Relaxed point defects in Ba2Pt (Pnma)

Each is one defect in a periodic cell, named by the atoms that it adds and removes. Nearby atoms may have rearranged, and its site needn't be the most stable one. Unless it was free, the lattice is the bulk crystal's, which may come from another functional.

One interstitial H atom (Ba16HPt8), relaxed in r2SCAN with the lattice free:
25
Lattice="-15.4261 0 -7.5836 15.387 -4.6097 0.0806 -30.774 0 -0.1613" pbc="T T T"
Pt -32.788 -1.159 -7.549
Pt -17.401 -1.173 -7.468
Ba -27.504 -1.196 -6.023
Ba -15.963 -3.471 -5.893
Ba -12.117 -1.137 -5.942
Ba -0.591 -3.471 -5.826
Ba -23.634 -3.471 -5.568
Ba -8.231 -3.471 -5.597
Ba -35.16 -1.193 -5.455
Ba -19.773 -1.14 -5.374
Pt -25.067 -1.168 -4.032
Pt -9.68 -1.165 -3.951
Pt -21.044 -3.471 -3.742
Pt -5.705 -3.471 -3.614
Ba -10.969 -3.471 -2.267
Ba -22.567 -1.273 -2.12
Ba 4.593 -3.471 -2.026
Ba -7.18 -1.06 -2.039
Ba -30.143 -1.187 -1.815
Ba -18.631 -3.471 -1.664
Ba -14.756 -1.146 -1.735
Ba -3.323 -3.471 -1.554
H 6.946 -3.471 -0.748
Pt -13.343 -3.471 -0.172
Pt 2.086 -3.471 -0.054
